Relaxed point defects in Ba2Li2HfS5 (C2/m)

Each is one defect in a periodic cell, named by the atoms that it adds and removes. Nearby atoms may have rearranged, and its site needn't be the most stable one. Unless it was free, the lattice is the bulk crystal's, which may come from another functional.

One Hf vacancy (Ba12Hf5Li12S30), relaxed in r2SCAN:
59
Lattice="2.4531 6.0037 8.4846 -2.4531 6.0037 -8.4846 -13.6405 12.0073 0.4047" pbc="T T T"
Ba -6.038 10.07 -6.059
S -8.439 12.019 -5.921
Ba -12.895 16.031 -5.834
Li -9.767 13.98 -5.489
Li -2.662 7.895 -5.366
S -15.094 17.967 -4.874
S -4.691 8.025 -4.251
S -4.698 11.999 -4.149
S -11.541 14 -3.898
Li -13.611 17.997 -2.911
Li -6.37 8.046 -2.577
Li -6.419 12.012 -2.54
Ba -3.232 6.007 -2.321
S -0.866 8.084 -2.318
Ba -3.355 9.977 -2.275
S -7.646 10.04 -2.159
S -7.639 13.992 -2.153
Ba -10.001 16.044 -2.153
S -0.984 3.881 -2.072
Li -13.157 14.095 -2.133
Ba -10.201 12.032 -1.906
S -5.172 8.042 -0.385
S -5.143 15.973 -0.365
S -5.176 12.008 -0.334
S -11.821 18.137 -0.207
S -11.807 21.738 -0.194
S -0.926 11.946 -0.077
S -11.834 14.431 -0.146
Hf -6.818 6.014 0.185
Hf -6.839 10 0.21
Hf -6.836 14.028 0.221
Hf -13.311 16.323 0.354
Hf -13.462 20.049 0.373
S -1.58 6.115 0.547
S -1.626 10.077 0.56
S -8.42 7.971 0.749
S -8.41 16.052 0.749
S -8.441 12.022 0.781
S 0.637 3.998 2.39
Ba -3.594 7.996 2.427
Ba -3.672 11.951 2.527
S -6.063 9.985 2.612
S -6.016 14.034 2.607
Li -0.522 6.059 2.719
Ba -10.476 14.006 2.683
Ba -10.371 18.037 2.662
S -12.857 20.02 2.839
Li -0.354 10.102 2.858
Li -7.307 12.023 2.943
Li -7.289 16.044 2.97
S -2.229 9.962 4.32
S -8.999 12.014 4.539
S -9.056 16.058 4.543
Li -3.906 9.974 5.952
Ba -0.94 7.97 6.193
S 1.57 5.982 6.314
S -5.077 12.014 6.265
Ba -7.563 14.015 6.321
Li -10.672 15.966 6.262
